Relaxed structures from a DFT study of BN adsorbed on Ir(111)

They can include metastable forms and reference structures, such as a clean host or a free molecule. Learned potentials proposed many of the starting structures, and made any amorphous part.

A slab (BIr96N), relaxed in rev-vdW-DF2 with the first 64 atoms held:
98
Lattice="10.9144 0 0 -5.4572 9.4522 0 0 0 27.5" pbc="T T F"
Ir 1.364 0.788 6
Ir 4.093 0.788 6
Ir 6.822 0.788 6
Ir 9.55 0.788 6
Ir 0 3.151 6
Ir 2.729 3.151 6
Ir 5.457 3.151 6
Ir 8.186 3.151 6
Ir -1.364 5.514 6
Ir 1.364 5.514 6
Ir 4.093 5.514 6
Ir 6.822 5.514 6
Ir -2.729 7.877 6
Ir 0 7.877 6
Ir 2.729 7.877 6
Ir 5.457 7.877 6
Ir 0 0 8.228
Ir 2.729 0 8.228
Ir 5.457 0 8.228
Ir 8.186 0 8.228
Ir -1.364 2.363 8.228
Ir 1.364 2.363 8.228
Ir 4.093 2.363 8.228
Ir 6.822 2.363 8.228
Ir -2.729 4.726 8.228
Ir 0 4.726 8.228
Ir 2.729 4.726 8.228
Ir 5.457 4.726 8.228
Ir -4.093 7.089 8.228
Ir -1.364 7.089 8.228
Ir 1.364 7.089 8.228
Ir 4.093 7.089 8.228
Ir 0 1.575 10.456
Ir 2.729 1.575 10.456
Ir 5.457 1.575 10.456
Ir 8.186 1.575 10.456
Ir -1.364 3.938 10.456
Ir 1.364 3.938 10.456
Ir 4.093 3.938 10.456
Ir 6.822 3.938 10.456
Ir -2.729 6.301 10.456
Ir 0 6.301 10.456
Ir 2.729 6.301 10.456
Ir 5.457 6.301 10.456
Ir -4.093 8.665 10.456
Ir -1.364 8.665 10.456
Ir 1.364 8.665 10.456
Ir 4.093 8.665 10.456
Ir 1.364 0.788 12.684
Ir 4.093 0.788 12.684
Ir 6.822 0.788 12.684
Ir 9.55 0.788 12.684
Ir 0 3.151 12.684
Ir 2.729 3.151 12.684
Ir 5.457 3.151 12.684
Ir 8.186 3.151 12.684
Ir -1.364 5.514 12.684
Ir 1.364 5.514 12.684
Ir 4.093 5.514 12.684
Ir 6.822 5.514 12.684
Ir -2.729 7.877 12.684
Ir 0 7.877 12.684
Ir 2.729 7.877 12.684
Ir 5.457 7.877 12.684
Ir 8.193 0.003 14.898
Ir -1.361 2.358 14.887
Ir 1.363 2.357 14.901
Ir 4.096 2.368 14.891
Ir 6.83 2.362 14.897
Ir -2.714 4.708 14.914
Ir -0.008 4.704 14.918
Ir 2.726 4.731 14.895
Ir 5.465 4.731 14.9
Ir -4.085 7.081 14.908
Ir -1.361 7.073 14.894
Ir 1.362 7.082 14.904
Ir 4.098 7.127 14.945
Ir -2.72 9.446 14.892
Ir 0.003 9.447 14.892
Ir -5.451 9.451 14.893
Ir 0.151 1.527 17.111
Ir 8.062 1.549 17.113
Ir 2.769 1.568 17.074
Ir 5.442 1.565 17.073
Ir 1.411 3.943 17.078
Ir 4.101 3.939 17.076
Ir 6.791 3.95 17.075
Ir -2.705 6.272 17.091
Ir 0.006 6.273 17.087
Ir 2.74 6.305 17.084
Ir 5.465 6.303 17.087
Ir -4.024 8.616 17.082
Ir -1.349 8.644 17.078
Ir 1.329 8.624 17.083
Ir -1.353 3.934 17.224
Ir 4.108 8.645 17.198
N 9.559 0.856 18.518
B 9.57 2.28 18.453

A slab (BIr96N), relaxed in rev-vdW-DF2 with the first 64 atoms held:
98
Lattice="10.9144 0 0 -5.4572 9.4522 0 0 0 27.5" pbc="T T F"
Ir 1.364 0.788 6
Ir 4.093 0.788 6
Ir 6.822 0.788 6
Ir 9.55 0.788 6
Ir 0 3.151 6
Ir 2.729 3.151 6
Ir 5.457 3.151 6
Ir 8.186 3.151 6
Ir -1.364 5.514 6
Ir 1.364 5.514 6
Ir 4.093 5.514 6
Ir 6.822 5.514 6
Ir -2.729 7.877 6
Ir 0 7.877 6
Ir 2.729 7.877 6
Ir 5.457 7.877 6
Ir 0 0 8.228
Ir 2.729 0 8.228
Ir 5.457 0 8.228
Ir 8.186 0 8.228
Ir -1.364 2.363 8.228
Ir 1.364 2.363 8.228
Ir 4.093 2.363 8.228
Ir 6.822 2.363 8.228
Ir -2.729 4.726 8.228
Ir 0 4.726 8.228
Ir 2.729 4.726 8.228
Ir 5.457 4.726 8.228
Ir -4.093 7.089 8.228
Ir -1.364 7.089 8.228
Ir 1.364 7.089 8.228
Ir 4.093 7.089 8.228
Ir 0 1.575 10.456
Ir 2.729 1.575 10.456
Ir 5.457 1.575 10.456
Ir 8.186 1.575 10.456
Ir -1.364 3.938 10.456
Ir 1.364 3.938 10.456
Ir 4.093 3.938 10.456
Ir 6.822 3.938 10.456
Ir -2.729 6.301 10.456
Ir 0 6.301 10.456
Ir 2.729 6.301 10.456
Ir 5.457 6.301 10.456
Ir -4.093 8.665 10.456
Ir -1.364 8.665 10.456
Ir 1.364 8.665 10.456
Ir 4.093 8.665 10.456
Ir 1.364 0.788 12.684
Ir 4.093 0.788 12.684
Ir 6.822 0.788 12.684
Ir 9.55 0.788 12.684
Ir 0 3.151 12.684
Ir 2.729 3.151 12.684
Ir 5.457 3.151 12.684
Ir 8.186 3.151 12.684
Ir -1.364 5.514 12.684
Ir 1.364 5.514 12.684
Ir 4.093 5.514 12.684
Ir 6.822 5.514 12.684
Ir -2.729 7.877 12.684
Ir 0 7.877 12.684
Ir 2.729 7.877 12.684
Ir 5.457 7.877 12.684
Ir 2.737 0.001 14.894
Ir 5.466 0.018 14.927
Ir -1.362 2.363 14.913
Ir 1.366 2.362 14.906
Ir 4.114 2.355 14.921
Ir 6.831 2.366 14.867
Ir -0.014 4.712 14.904
Ir 2.724 4.718 14.895
Ir 5.456 4.724 14.892
Ir 8.19 4.713 14.916
Ir -4.088 7.084 14.897
Ir -1.364 7.084 14.902
Ir 1.357 7.083 14.893
Ir 4.086 7.083 14.895
Ir -5.452 9.448 14.895
Ir 2.734 9.45 14.892
Ir 0.06 1.54 17.088
Ir 8.244 1.465 17.123
Ir 2.751 1.565 17.085
Ir 1.36 3.932 17.083
Ir 4.06 3.952 17.074
Ir 6.745 4.014 17.13
Ir -2.718 6.338 17.086
Ir -0.001 6.282 17.079
Ir 2.727 6.291 17.075
Ir 5.456 6.309 17.071
Ir 1.375 8.618 17.076
Ir 4.108 8.64 17.073
Ir -4.074 8.656 17.079
Ir -1.349 8.664 17.081
Ir 5.483 1.572 17.182
Ir -1.322 3.939 17.229
B 8.214 3.169 18.512
N 6.998 2.444 18.553

A slab (BIr96N), relaxed in rev-vdW-DF2 with the first 64 atoms held:
98
Lattice="10.9144 0 0 -5.4572 9.4522 0 0 0 27.5" pbc="T T F"
Ir 1.364 0.788 6
Ir 4.093 0.788 6
Ir 6.822 0.788 6
Ir 9.55 0.788 6
Ir 0 3.151 6
Ir 2.729 3.151 6
Ir 5.457 3.151 6
Ir 8.186 3.151 6
Ir -1.364 5.514 6
Ir 1.364 5.514 6
Ir 4.093 5.514 6
Ir 6.822 5.514 6
Ir -2.729 7.877 6
Ir 0 7.877 6
Ir 2.729 7.877 6
Ir 5.457 7.877 6
Ir 0 0 8.228
Ir 2.729 0 8.228
Ir 5.457 0 8.228
Ir 8.186 0 8.228
Ir -1.364 2.363 8.228
Ir 1.364 2.363 8.228
Ir 4.093 2.363 8.228
Ir 6.822 2.363 8.228
Ir -2.729 4.726 8.228
Ir 0 4.726 8.228
Ir 2.729 4.726 8.228
Ir 5.457 4.726 8.228
Ir -4.093 7.089 8.228
Ir -1.364 7.089 8.228
Ir 1.364 7.089 8.228
Ir 4.093 7.089 8.228
Ir 0 1.575 10.456
Ir 2.729 1.575 10.456
Ir 5.457 1.575 10.456
Ir 8.186 1.575 10.456
Ir -1.364 3.938 10.456
Ir 1.364 3.938 10.456
Ir 4.093 3.938 10.456
Ir 6.822 3.938 10.456
Ir -2.729 6.301 10.456
Ir 0 6.301 10.456
Ir 2.729 6.301 10.456
Ir 5.457 6.301 10.456
Ir -4.093 8.665 10.456
Ir -1.364 8.665 10.456
Ir 1.364 8.665 10.456
Ir 4.093 8.665 10.456
Ir 1.364 0.788 12.684
Ir 4.093 0.788 12.684
Ir 6.822 0.788 12.684
Ir 9.55 0.788 12.684
Ir 0 3.151 12.684
Ir 2.729 3.151 12.684
Ir 5.457 3.151 12.684
Ir 8.186 3.151 12.684
Ir -1.364 5.514 12.684
Ir 1.364 5.514 12.684
Ir 4.093 5.514 12.684
Ir 6.822 5.514 12.684
Ir -2.729 7.877 12.684
Ir 0 7.877 12.684
Ir 2.729 7.877 12.684
Ir 5.457 7.877 12.684
Ir 0.002 -0.001 14.902
Ir 2.731 0.013 14.912
Ir 5.455 0.001 14.903
Ir -1.361 2.358 14.899
Ir 1.37 2.365 14.886
Ir 4.087 2.366 14.925
Ir 6.816 2.361 14.899
Ir 0.009 4.716 14.912
Ir 2.733 4.708 14.927
Ir 5.459 4.722 14.882
Ir 8.185 4.726 14.895
Ir -1.364 7.088 14.902
Ir 1.367 7.078 14.903
Ir 4.09 7.077 14.898
Ir 6.822 7.083 14.893
Ir 2.727 9.447 14.895
Ir -0.044 1.54 17.075
Ir 5.499 1.544 17.093
Ir 8.183 1.563 17.079
Ir -1.378 3.932 17.076
Ir 6.843 3.936 17.075
Ir -2.723 6.296 17.078
Ir 0.007 6.291 17.079
Ir 2.732 6.328 17.089
Ir 5.471 6.297 17.074
Ir -4.091 8.641 17.076
Ir 4.096 8.643 17.079
Ir -1.362 8.657 17.079
Ir 1.37 8.65 17.083
Ir 2.704 1.521 17.169
Ir 1.303 3.927 17.183
Ir 4.191 3.968 17.166
B 2.986 3.297 18.578
N 1.815 2.613 18.81

A slab (BIr96N), relaxed in rev-vdW-DF2 with the first 64 atoms held:
98
Lattice="10.9144 0 0 -5.4572 9.4522 0 0 0 27.5" pbc="T T F"
Ir 1.364 0.788 6
Ir 4.093 0.788 6
Ir 6.822 0.788 6
Ir 9.55 0.788 6
Ir 0 3.151 6
Ir 2.729 3.151 6
Ir 5.457 3.151 6
Ir 8.186 3.151 6
Ir -1.364 5.514 6
Ir 1.364 5.514 6
Ir 4.093 5.514 6
Ir 6.822 5.514 6
Ir -2.729 7.877 6
Ir 0 7.877 6
Ir 2.729 7.877 6
Ir 5.457 7.877 6
Ir 0 0 8.228
Ir 2.729 0 8.228
Ir 5.457 0 8.228
Ir 8.186 0 8.228
Ir -1.364 2.363 8.228
Ir 1.364 2.363 8.228
Ir 4.093 2.363 8.228
Ir 6.822 2.363 8.228
Ir -2.729 4.726 8.228
Ir 0 4.726 8.228
Ir 2.729 4.726 8.228
Ir 5.457 4.726 8.228
Ir -4.093 7.089 8.228
Ir -1.364 7.089 8.228
Ir 1.364 7.089 8.228
Ir 4.093 7.089 8.228
Ir 0 1.575 10.456
Ir 2.729 1.575 10.456
Ir 5.457 1.575 10.456
Ir 8.186 1.575 10.456
Ir -1.364 3.938 10.456
Ir 1.364 3.938 10.456
Ir 4.093 3.938 10.456
Ir 6.822 3.938 10.456
Ir -2.729 6.301 10.456
Ir 0 6.301 10.456
Ir 2.729 6.301 10.456
Ir 5.457 6.301 10.456
Ir -4.093 8.665 10.456
Ir -1.364 8.665 10.456
Ir 1.364 8.665 10.456
Ir 4.093 8.665 10.456
Ir 1.364 0.788 12.684
Ir 4.093 0.788 12.684
Ir 6.822 0.788 12.684
Ir 9.55 0.788 12.684
Ir 0 3.151 12.684
Ir 2.729 3.151 12.684
Ir 5.457 3.151 12.684
Ir 8.186 3.151 12.684
Ir -1.364 5.514 12.684
Ir 1.364 5.514 12.684
Ir 4.093 5.514 12.684
Ir 6.822 5.514 12.684
Ir -2.729 7.877 12.684
Ir 0 7.877 12.684
Ir 2.729 7.877 12.684
Ir 5.457 7.877 12.684
Ir 8.185 0.001 14.888
Ir 4.127 2.344 14.94
Ir 1.37 2.354 14.898
Ir 6.825 2.359 14.896
Ir 9.551 2.353 14.903
Ir -2.726 4.727 14.893
Ir 0.008 4.722 14.889
Ir 2.74 4.726 14.898
Ir 5.458 4.733 14.907
Ir -1.364 7.086 14.893
Ir 1.374 7.093 14.903
Ir 4.091 7.107 14.912
Ir 6.815 7.093 14.894
Ir -2.735 9.448 14.907
Ir 5.44 9.445 14.912
Ir 0.005 9.451 14.896
Ir 0.044 1.592 17.074
Ir 2.747 1.568 17.089
Ir 8.235 1.699 17.11
Ir 1.377 3.931 17.077
Ir 4.109 3.926 17.089
Ir -1.341 3.951 17.07
Ir 6.82 3.998 17.078
Ir -2.726 6.3 17.082
Ir 0.001 6.276 17.071
Ir 2.736 6.255 17.074
Ir 5.454 6.314 17.094
Ir -1.417 8.636 17.078
Ir 1.282 8.56 17.111
Ir -4.106 8.661 17.094
Ir 5.452 1.578 17.208
Ir 4.111 8.654 17.229
B 8.13 0.032 18.453
N 6.895 0.746 18.519
